Relaxed point defects in La13Cs11N2S20Se3 (Pm)

Each is one defect in a periodic cell, named by the atoms that it adds and removes. Nearby atoms may have rearranged, and its site needn't be the most stable one. Unless it was free, the lattice is the bulk crystal's, which may come from another functional.

One La vacancy (Cs22La25N4S40Se6, net moment 1 μB), relaxed in r2SCAN:
97
Lattice="15.088 0 -0.0038 20.0573 12.9886 -7.9256 10.1186 12.9886 7.918" pbc="T T T"
S 26.496 10.879 -5.571
N 21.977 12.989 -5.62
S 26.496 15.098 -5.571
N 23.135 12.989 -5.453
S 30.229 12.989 -5.498
S 33.914 15.202 -5.452
S 18.826 10.775 -5.448
La 25.205 8.652 -4.136
La 21.362 10.715 -4.095
La 28.984 10.787 -4.053
La 17.689 12.989 -4.061
La 28.984 15.19 -4.053
La 21.362 15.262 -4.095
La 25.205 17.326 -4.136
La 17.659 8.617 -3.988
La 25.335 12.989 -3.996
La 32.747 17.36 -3.992
S 23.908 10.854 -2.676
S 20.273 12.989 -2.669
S 23.908 15.123 -2.676
S 12.625 4.341 -2.616
S 16.435 6.388 -2.619
S 23.952 6.504 -2.639
S 12.598 8.633 -2.609
S 20.211 8.631 -2.578
S 27.686 17.344 -2.613
S 35.299 17.347 -2.582
S 39.04 19.473 -2.643
S 31.523 19.589 -2.623
S 27.713 21.636 -2.62
Se 27.831 12.989 -2.275
Se 16.33 10.938 -2.205
Se 31.418 15.039 -2.209
Cs 3.95 2.096 -0.229
Cs 7.632 4.277 -0.206
Cs 18.997 6.396 -0.198
Cs 34.085 19.581 -0.202
Cs 37.808 21.701 -0.213
Cs 34.125 23.881 -0.236
Cs 11.458 2.144 -0.097
Cs 15.114 4.153 -0.12
Cs 11.378 6.427 -0.139
Cs 15.133 8.406 -0.142
Cs 22.727 8.644 -0.148
Cs 26.336 10.701 -0.131
Cs 22.742 12.989 -0.145
Cs 26.336 15.276 -0.131
Cs 22.727 17.334 -0.148
Cs 30.221 17.571 -0.146
Cs 26.466 19.55 -0.143
Cs 30.202 21.824 -0.123
Cs 41.634 23.833 -0.104
Cs 19.024 11.014 -0.002
Cs 19.024 14.964 -0.002
La 15.251 12.989 0.242
N 16.94 12.989 1.708
S 13.994 10.946 1.961
S 29.082 15.031 1.957
S 17.784 8.628 2.197
S 32.872 17.35 2.193
S 17.719 4.297 2.28
S 13.941 6.408 2.349
S 6.427 6.457 2.295
S 10.187 8.622 2.32
S 21.524 10.798 2.29
S 25.257 12.989 2.295
S 21.524 15.18 2.29
S 25.275 17.356 2.316
S 21.514 19.52 2.291
S 29.029 19.569 2.345
S 32.807 21.681 2.276
S 10.206 4.299 2.406
S 25.294 21.678 2.402
N 18.023 12.989 2.546
La 16.622 11.05 3.45
La 16.622 14.928 3.45
La 12.755 8.661 3.73
La 20.059 12.989 3.738
La 27.815 12.989 3.696
La 27.843 17.316 3.726
La 8.919 6.519 3.823
La 16.495 6.57 3.778
La 20.251 8.675 3.782
La 23.988 10.832 3.803
La 23.988 15.145 3.803
La 20.251 17.302 3.782
La 31.583 19.407 3.775
La 24.007 19.459 3.82
S 15.268 8.774 5.141
S 15.269 12.989 5.142
S 30.356 17.203 5.138
Se 11.53 10.832 5.328
S 18.97 10.783 5.26
Se 26.618 15.145 5.325
S 18.97 15.195 5.26
Se 22.731 12.989 5.378
Cs 17.815 12.989 7.697
